Relaxed structures: I4/mmm Hf3Te2(001) on Pnnm Pd2B(010)

9 cells of Hf3Te2(001) on 8 of Pd2B(010), with [2-10] along [102]; the film is strained by +1.8% and −4.9% in the plane and +1.3% along its normal. The learned potential PET-MAD placed the film on the substrate, for up to three pairs of terminations. DFT then relaxed up to 6 Å on each side of the interface, with the rest of the substrate held and the rest of the film rigid, and the same atoms of each slab alone.

The interface (40 B, 54 Hf, 80 Pd and 36 Te atoms), relaxed in r2SCAN+rVV10:
210
Lattice="6.2736 4.7016 0 -6.2736 14.1049 0 0 0 43.2" pbc="T T F"
Pd -1.571 3.557 7.04
Pd 1.566 3.557 7.04
Pd 4.703 3.557 7.04
Pd -1.571 8.259 7.04
Pd 1.566 8.259 7.04
Pd -4.707 12.96 7.04
Pd -1.571 12.961 7.04
Pd 1.566 12.961 7.04
B -0.002 0.017 7.662
B -0.002 4.719 7.662
B 3.135 4.719 7.662
B -3.138 9.42 7.662
B -0.002 9.42 7.662
B 3.135 9.42 7.662
B -3.138 14.122 7.662
B -0.002 14.122 7.662
Pd 1.567 1.192 8.421
Pd -1.57 5.894 8.421
Pd 1.567 5.894 8.421
Pd 4.704 5.894 8.421
Pd -4.707 10.595 8.421
Pd -1.57 10.595 8.421
Pd 1.567 10.595 8.421
Pd -1.57 15.297 8.421
Pd -0.001 3.529 9.482
Pd 3.136 3.529 9.482
Pd -3.138 8.231 9.482
Pd -0.001 8.231 9.482
Pd 3.136 8.231 9.482
Pd -3.138 12.932 9.482
Pd -0.001 12.932 9.482
Pd -0.001 17.634 9.482
B 1.565 2.343 10.223
B -1.571 7.045 10.223
B 1.565 7.045 10.223
B 4.702 7.045 10.223
B -4.708 11.747 10.223
B -1.571 11.747 10.223
B 1.565 11.747 10.223
B -1.571 16.448 10.223
Pd -0.002 1.194 11.031
Pd -0.002 5.896 11.031
Pd 3.135 5.896 11.031
Pd -3.139 10.597 11.031
Pd -0.002 10.597 11.031
Pd 3.135 10.597 11.031
Pd -3.139 15.299 11.031
Pd -0.002 15.299 11.031
Pd -1.568 3.541 11.995
Pd 1.568 3.541 11.995
Pd 4.705 3.541 11.995
Pd -1.568 8.242 11.995
Pd 1.568 8.242 11.995
Pd -4.705 12.944 11.995
Pd -1.568 12.944 11.995
Pd 1.568 12.944 11.995
B 0 0 12.793
B 0 4.702 12.793
B 3.137 4.702 12.793
B -3.137 9.403 12.793
B 0 9.403 12.793
B 3.137 9.403 12.793
B -3.137 14.105 12.793
B 0 14.105 12.793
Pd -1.568 5.868 13.555
Pd 1.57 5.866 13.567
Pd 4.708 5.862 13.592
Pd -1.567 10.572 13.565
Pd 1.57 10.57 13.562
Pd -4.703 15.266 13.592
Pd -1.567 15.265 13.588
Pd 1.57 15.271 13.579
Pd -3.128 8.183 14.54
Pd -0.005 8.183 14.539
Pd 3.132 8.21 14.549
Pd -0.008 3.522 14.552
Pd 3.133 3.535 14.552
Pd -3.12 12.942 14.558
Pd 0.02 12.919 14.555
Pd 0.011 17.651 14.556
B 1.556 2.374 15.332
B -1.564 6.997 15.319
B 1.569 7.025 15.322
B 4.697 7.067 15.342
B 1.591 11.728 15.331
B -4.692 11.783 15.332
B -1.544 11.757 15.328
B -1.571 16.488 15.324
Pd -3.127 10.584 16.06
Pd 0.022 10.567 16.089
Pd -0.006 15.332 16.104
Pd -0.011 1.262 16.209
Pd 0.006 5.885 16.175
Pd 3.144 5.923 16.187
Pd 3.142 10.575 16.175
Pd -3.152 15.368 16.169
Pd -1.57 3.547 17.135
Pd 1.57 3.557 17.128
Pd 4.717 3.595 17.097
Pd -1.589 8.15 17.103
Pd 1.577 8.232 17.077
Pd 1.533 12.842 17.142
Pd -4.711 13.005 17.098
Pd -1.599 12.951 17.095
B -3.154 9.322 17.791
B -0.024 9.303 17.82
B -0.011 14.083 17.823
B -0.013 0.029 17.911
B -0.005 4.675 17.927
B 3.124 4.688 17.901
B 3.123 9.355 17.93
B -3.151 14.143 17.884
Pd -1.574 10.522 18.436
Pd -4.682 10.565 18.416
Pd -1.552 15.286 18.541
Pd 1.569 5.808 18.695
Pd 1.509 10.373 18.742
Pd -4.722 15.248 18.717
Pd -1.566 5.726 18.79
Pd 4.674 5.767 18.783
Te 0.148 6.976 20.832
Te 3.65 7.472 20.829
Te 0.876 3.258 20.857
Te 4.368 3.765 20.915
Te -0.559 10.64 20.926
Te 2.949 11.194 20.914
Te -4.047 10.068 20.97
Te -4.701 13.662 20.966
Te -1.237 14.201 20.982
Hf -1.229 4.837 22.164
Hf 2.246 5.364 22.163
Hf 5.731 5.89 22.195
Hf 1.554 9.034 22.18
Hf -3.336 15.811 22.232
Hf -1.925 8.534 22.27
Hf -2.643 12.161 22.324
Hf 0.847 12.702 22.315
Hf 0.139 16.334 22.29
Hf 0.163 6.922 23.94
Hf 3.638 7.447 23.938
Hf 0.855 3.275 23.95
Hf 4.326 3.816 23.969
Hf -4.038 10.073 24.008
Hf -0.529 10.584 23.984
Hf 2.954 11.097 23.962
Hf -4.734 13.748 23.994
Hf -1.252 14.264 24.01
Hf -1.241 4.848 25.691
Hf 2.244 5.371 25.691
Hf 5.73 5.893 25.691
Hf -1.938 8.505 25.691
Hf 1.547 9.028 25.691
Hf -2.635 12.162 25.691
Hf 0.85 12.684 25.691
Hf -3.332 15.819 25.691
Hf 0.153 16.341 25.691
Te 0.85 3.281 27.03
Te 4.335 3.803 27.03
Te 0.153 6.938 27.03
Te 3.638 7.46 27.03
Te -4.029 10.072 27.03
Te -0.544 10.595 27.03
Te 2.941 11.117 27.03
Te -4.726 13.729 27.03
Te -1.241 14.251 27.03
Te -1.242 4.85 30.142
Te 2.244 5.372 30.142
Te 5.729 5.894 30.142
Te -1.939 8.506 30.142
Te 1.547 9.029 30.142
Te -2.636 12.163 30.142
Te 0.85 12.685 30.142
Te -3.333 15.82 30.142
Te 0.152 16.342 30.142
Hf 0.85 3.281 31.482
Hf 4.335 3.803 31.482
Hf 0.153 6.938 31.482
Hf 3.638 7.46 31.482
Hf -4.029 10.072 31.482
Hf -0.544 10.595 31.482
Hf 2.941 11.117 31.482
Hf -4.727 13.729 31.482
Hf -1.241 14.252 31.482
Hf -1.241 4.847 33.2
Hf 2.244 5.369 33.2
Hf 5.729 5.892 33.2
Hf -1.938 8.504 33.2
Hf 1.547 9.026 33.2
Hf -2.635 12.161 33.2
Hf 0.85 12.683 33.2
Hf -3.332 15.817 33.2
Hf 0.153 16.34 33.2
Hf 0.852 3.279 34.901
Hf 4.337 3.802 34.901
Hf 0.155 6.936 34.901
Hf 3.64 7.458 34.901
Hf -4.027 10.07 34.901
Hf -0.542 10.593 34.901
Hf 2.943 11.115 34.901
Hf -4.724 13.727 34.901
Hf -1.239 14.25 34.901
Te -1.236 4.846 36.244
Te 2.249 5.368 36.244
Te 5.734 5.89 36.244
Te -1.933 8.502 36.244
Te 1.552 9.025 36.244
Te -2.63 12.159 36.244
Te 0.855 12.681 36.244
Te -3.328 15.816 36.244
Te 0.158 16.338 36.244

The strained slab of I4/mmm Hf3Te2(001) alone (54 Hf and 36 Te atoms), relaxed in r2SCAN+rVV10:
90
Lattice="6.2736 4.7016 0 -6.2736 14.1049 0 0 0 28.8" pbc="T T F"
Te 0.824 3.293 6.73
Te 4.309 3.815 6.73
Te 0.127 6.949 6.73
Te 3.612 7.471 6.73
Te -4.056 10.084 6.729
Te -0.57 10.606 6.73
Te 2.915 11.128 6.729
Te -4.753 13.741 6.729
Te -1.268 14.263 6.73
Hf -1.267 4.86 8.079
Hf 2.218 5.382 8.083
Hf 5.703 5.905 8.079
Hf -1.965 8.517 8.079
Hf 1.521 9.039 8.081
Hf -2.662 12.174 8.08
Hf 0.824 12.696 8.079
Hf -3.359 15.831 8.082
Hf 0.127 16.353 8.079
Hf 0.822 3.292 9.788
Hf 4.311 3.814 9.788
Hf 0.124 6.95 9.788
Hf 3.614 7.472 9.788
Hf -4.056 10.084 9.788
Hf -0.572 10.608 9.788
Hf 2.915 11.13 9.788
Hf -4.754 13.74 9.788
Hf -1.267 14.263 9.788
Hf -1.268 4.86 11.505
Hf 2.217 5.383 11.505
Hf 5.703 5.905 11.505
Hf -1.965 8.517 11.505
Hf 1.52 9.039 11.505
Hf -2.662 12.174 11.505
Hf 0.823 12.696 11.505
Hf -3.359 15.831 11.505
Hf 0.126 16.353 11.505
Te 0.823 3.292 12.844
Te 4.309 3.815 12.844
Te 0.126 6.949 12.844
Te 3.611 7.472 12.844
Te -4.056 10.084 12.844
Te -0.571 10.606 12.844
Te 2.914 11.129 12.844
Te -4.753 13.741 12.844
Te -1.268 14.263 12.844
Te -1.269 4.861 15.956
Te 2.217 5.384 15.956
Te 5.702 5.906 15.956
Te -1.966 8.518 15.956
Te 1.52 9.04 15.956
Te -2.663 12.175 15.956
Te 0.823 12.697 15.956
Te -3.36 15.832 15.956
Te 0.126 16.354 15.956
Hf 0.823 3.293 17.296
Hf 4.308 3.815 17.296
Hf 0.126 6.95 17.296
Hf 3.611 7.472 17.296
Hf -4.056 10.084 17.296
Hf -0.571 10.606 17.296
Hf 2.914 11.129 17.296
Hf -4.753 13.741 17.296
Hf -1.268 14.263 17.296
Hf -1.268 4.859 19.014
Hf 2.217 5.381 19.014
Hf 5.703 5.903 19.014
Hf -1.965 8.515 19.014
Hf 1.52 9.038 19.014
Hf -2.662 12.172 19.014
Hf 0.823 12.695 19.014
Hf -3.359 15.829 19.014
Hf 0.126 16.351 19.014
Hf 0.825 3.291 20.715
Hf 4.311 3.813 20.715
Hf 0.128 6.948 20.715
Hf 3.613 7.47 20.715
Hf -4.054 10.082 20.715
Hf -0.569 10.604 20.715
Hf 2.916 11.127 20.715
Hf -4.751 13.739 20.715
Hf -1.266 14.261 20.715
Te -1.263 4.857 22.058
Te 2.222 5.38 22.058
Te 5.707 5.902 22.058
Te -1.96 8.514 22.058
Te 1.525 9.036 22.058
Te -2.657 12.171 22.058
Te 0.828 12.693 22.058
Te -3.354 15.828 22.058
Te 0.131 16.35 22.058
